Relaxed crystal structures

BiBr (C2/m), relaxed in r2SCAN+D4:
{"group": "C2/m", "cell": {"a": 13.511, "b": 4.2, "c": 12.088, "beta": 119.4}, "sites": [["Bi", "4i", 0.2106, 0, 0.0585], ["Bi", "4i", 0.4346, 0, 0.3091], ["Br", "4i", 0.8271, 0, 0.3814], ["Br", "4i", 0.0464, 0, 0.2428]]}

BiTeBr (Pnma), relaxed in r2SCAN+D4:
{"group": "Pnma", "cell": {"a": 7.624, "b": 4.223, "c": 12.731}, "sites": [["Bi", "4c", 0.1225, 0.25, 0.1268], ["Te", "4c", 0.7693, 0.25, 0.0306], ["Br", "4c", 0.5478, 0.25, 0.7723]]}

BiHg3Br3 (P31m), relaxed in r2SCAN+D4:
{"group": "P31m", "cell": {"a": 7.794, "c": 4.254}, "sites": [["Bi", "1a", 0, 0, 0], ["Hg", "3c", 0.3023, 0, 0.6516], ["Br", "3c", 0.5621, 0, 0.2692]]}

Bi4PtBr4 (C2/m), relaxed in r2SCAN+D4:
{"group": "C2/m", "cell": {"a": 13.863, "b": 4.301, "c": 10.781, "beta": 120.58}, "sites": [["Pt", "2a", 0, 0, 0], ["Bi", "4i", 0.1511, 0, 0.2811], ["Bi", "4i", 0.6111, 0, 0.9611], ["Br", "4i", 0.8009, 0, 0.2764], ["Br", "4i", 0.549, 0, 0.3684]]}

BiAu3Br6 (R-3), relaxed in r2SCAN+D4:
{"group": "R-3", "cell": {"a": 6.905, "c": 22.04}, "sites": [["Bi", "3a", 0, 0, 0], ["Au", "9d", 0.5, 0, 0.5], ["Br", "18f", 0.3462, 0.9934, 0.0719]]}

BiAu2Br5 (I4/m), relaxed in r2SCAN+D4:
{"group": "I4/m", "cell": {"a": 9.351, "c": 5.771}, "sites": [["Bi", "2a", 0, 0, 0], ["Au", "4c", 0, 0.5, 0], ["Br", "2b", 0, 0, 0.5], ["Br", "8h", 0.2763, 0.1352, 0]]}

BiTeBr (P21/m), relaxed in r2SCAN+D4:
{"group": "P2_1/m", "cell": {"a": 7.485, "b": 4.301, "c": 6.713, "beta": 90.98}, "sites": [["Bi", "2e", 0.2633, 0.25, -0.0053], ["Te", "2e", 0.5891, 0.25, 0.2713], ["Br", "2e", 0.9161, 0.25, 0.7392]]}

Bi2HgBr4 (C2/m), relaxed in r2SCAN+D4:
{"group": "C2/m", "cell": {"a": 12.16, "b": 4.212, "c": 9.397, "beta": 104.34}, "sites": [["Hg", "2a", 0, 0, 0], ["Bi", "4i", 0.0468, 0, 0.7162], ["Br", "4i", 0.7085, 0, 0.8313], ["Br", "4i", 0.3795, 0, 0.6181]]}

BiTeBr (P63mc), relaxed in r2SCAN+D4:
{"group": "P6_3mc", "cell": {"a": 4.295, "c": 13.386}, "sites": [["Bi", "2b", "1/3", "2/3", 0], ["Te", "2b", "1/3", "2/3", 0.6294], ["Br", "2a", 0, 0, 0.8606]]}
